Relaxed structures: F-43m YNiSb(110) on Fm-3m NaI(110)

1 cell of YNiSb(110) on 1 of NaI(110), with [1-10] along [1-10]; the film is strained by +1.1% and +1.1% in the plane and −0.6% along its normal. The learned potential PET-MAD placed the film on the substrate, for up to three pairs of terminations. DFT then relaxed up to 6 Å on each side of the interface, with the rest of the substrate held and the rest of the film rigid, and the same atoms of each slab alone.

The interface (8 I, 8 Na, 10 Ni, 10 Sb and 10 Y atoms), relaxed in r2SCAN+rVV10:
46
Lattice="4.512 0 0 0 6.3809 0 0 0 51.2" pbc="T T F"
I 2.258 0.002 6.547
Na 2.253 3.196 6.806
Na 0.004 0.003 8.737
I 4.511 3.192 8.868
I 2.256 0 11.089
Na 2.256 3.19 11.089
Na 0 0 13.345
I 0 3.19 13.345
I 2.256 0 15.601
Na 2.256 3.19 15.601
I 0.004 3.202 17.846
Na 0.004 0.012 17.862
Na 2.263 3.222 20.034
I 2.264 0.029 20.099
Na 0.013 0.092 22.45
I 0.014 3.252 22.366
Y 2.272 2.942 24.679
Sb 2.272 6.145 24.667
Ni 0.016 4.572 24.81
Ni 2.273 1.428 26.882
Sb 0.017 2.965 26.875
Y 0.017 6.17 26.885
Y 2.273 2.995 29.101
Ni 0.017 4.56 29.1
Sb 2.273 6.177 29.105
Ni 2.273 1.378 31.314
Sb 0.017 2.975 31.313
Y 0.017 6.174 31.314
Y 2.272 2.983 33.532
Ni 0.017 4.569 33.531
Sb 2.273 6.165 33.531
Ni 2.273 1.378 35.749
Sb 0.017 2.975 35.749
Y 0.017 6.174 35.75
Y 2.272 2.983 37.968
Ni 0.017 4.569 37.967
Sb 2.273 6.165 37.967
Ni 2.273 1.378 40.185
Sb 0.017 2.975 40.185
Y 0.017 6.174 40.185
Y 2.274 2.995 42.398
Ni 0.018 4.592 42.406
Sb 2.271 6.157 42.419
Ni 2.273 1.445 44.439
Y 0.015 6.139 44.625
Sb 0.018 2.914 44.684

The strained slab of F-43m YNiSb(110) alone (10 Ni, 10 Sb and 10 Y atoms), relaxed in r2SCAN+rVV10:
30
Lattice="4.512 0 0 0 6.3809 0 0 0 33.6" pbc="T T F"
Y 2.279 2.975 6.838
Sb 2.279 6.132 6.76
Ni 0.024 4.605 7.042
Ni 2.279 1.46 9.038
Sb 0.023 2.97 9.019
Y 0.023 6.196 9.035
Y 2.279 3.01 11.247
Ni 0.023 4.573 11.264
Sb 2.279 6.187 11.255
Ni 2.28 1.392 13.465
Sb 0.024 2.989 13.464
Y 0.023 6.188 13.465
Y 2.279 2.998 15.683
Ni 0.024 4.583 15.683
Sb 2.28 6.179 15.682
Ni 2.28 1.392 17.901
Sb 0.024 2.989 17.9
Y 0.023 6.188 17.901
Y 2.279 2.998 20.119
Ni 0.024 4.583 20.118
Sb 2.28 6.179 20.118
Ni 2.28 1.392 22.336
Sb 0.024 2.989 22.336
Y 0.023 6.188 22.337
Y 2.281 3.009 24.549
Ni 0.024 4.606 24.557
Sb 2.277 6.171 24.57
Ni 2.279 1.459 26.591
Sb 0.024 2.929 26.835
Y 0.021 6.153 26.776
